Relaxed point defects in ZrTi7N8 (Fm-3m)

Each is one defect in a periodic cell, named by the atoms that it adds and removes. Nearby atoms may have rearranged, and its site needn't be the most stable one. Unless it was free, the lattice is the bulk crystal's, which may come from another functional.

P in place of one N atom (N47PTi42Zr6), relaxed in r2SCAN:
96
Lattice="8.5689 4.2844 -4.2844 4.2844 -8.5689 -4.2844 -8.5689 4.2844 -4.2844" pbc="T T T"
N 2.143 -2.141 -10.711
Ti 6.428 -0.178 -10.711
Ti 2.129 -0.003 -10.708
N 4.258 -0.023 -10.654
N 2.079 2.146 -10.715
Ti 4.107 2.141 -10.71
Ti -2.143 -2.142 -8.746
Zr -4.28 -4.281 -8.561
N 2.095 -4.277 -8.566
N 10.658 -4.281 -8.56
N 0.025 -2.197 -8.591
Ti 6.428 -2.154 -8.563
N 8.562 -2.196 -8.57
Ti 2.153 -2.139 -8.572
N 4.29 -2.093 -8.57
Ti 10.699 -2.14 -8.575
N -2.2 0.025 -8.593
Zr -0.011 -0.004 -8.565
N 2.19 0 -8.569
Ti 4.288 -0.001 -8.567
Zr 8.559 0.004 -8.573
Ti 2.129 2.139 -8.566
N -0.006 2.195 -8.568
Ti -0.005 4.286 -8.564
N 2.089 4.276 -8.572
N 0.002 6.375 -8.561
Ti 2.142 6.415 -8.575
N 6.37 -0.025 -8.544
N 4.258 2.085 -8.546
Ti 6.428 2.142 -8.391
N 0.026 -4.308 -6.483
N 8.563 -4.285 -6.479
N -4.311 0.024 -6.482
N 4.29 0.001 -6.475
N 0.001 4.285 -6.481
Ti 2.153 -4.291 -6.424
N 4.29 -4.286 -6.38
Ti 6.428 -4.278 -6.438
P -2.143 -2.142 -6.427
Ti 0.176 -2.141 -6.428
N 2.205 -2.146 -6.423
Ti 4.269 -2.142 -6.427
N 6.428 -2.142 -6.427
Ti 8.585 -2.142 -6.426
N 0.025 0.022 -6.372
Ti 2.153 0.003 -6.43
Ti 6.428 -0.006 -6.415
N 8.562 0.002 -6.372
Ti 10.699 0.006 -6.429
Ti -2.143 0.177 -6.427
N 2.143 2.142 -6.428
Ti 4.277 2.142 -6.418
N 6.427 2.142 -6.36
Ti 8.574 2.142 -6.414
Ti -4.29 2.153 -6.426
N -2.142 2.208 -6.426
Ti 0.008 2.151 -6.43
N -4.285 4.292 -6.375
Ti -2.141 4.272 -6.427
Ti 2.144 4.297 -6.429
N 4.287 4.276 -6.375
Ti 6.426 4.291 -6.415
Ti -0.007 6.418 -6.426
N 2.142 6.36 -6.427
Ti 4.289 6.414 -6.427
N 4.258 -6.372 -4.308
N 2.19 -4.284 -4.285
Ti 4.288 -4.282 -4.287
N 4.29 -2.189 -4.283
N 0.026 -2.085 -4.261
Ti 2.153 -2.145 -4.278
Ti 6.428 -2.131 -4.291
Zr -4.28 -0.008 -4.288
N -2.086 0.025 -4.26
Ti 0.002 0.004 -4.286
N 2.095 -0.003 -4.292
Zr 4.289 0.005 -4.282
N 6.481 0.005 -4.28
N -0.001 2.091 -4.292
Ti 2.144 2.142 -4.272
Ti 6.428 2.144 -4.297
N -4.283 2.191 -4.285
Ti -2.143 2.152 -4.277
N 4.285 2.196 -4.285
N -6.371 4.26 -4.309
Ti -4.283 4.286 -4.288
Zr 0.005 4.282 -4.29
N 2.196 4.28 -4.29
Ti 4.279 4.279 -4.286
N 0.001 0.001 -2.191
Ti 2.142 -0.007 -2.152
Ti -0.005 2.141 -2.153
N 2.142 2.142 -2.208
Ti 4.292 2.146 -2.151
N 2.142 -2.143 -2.142
N -2.142 2.142 -2.142
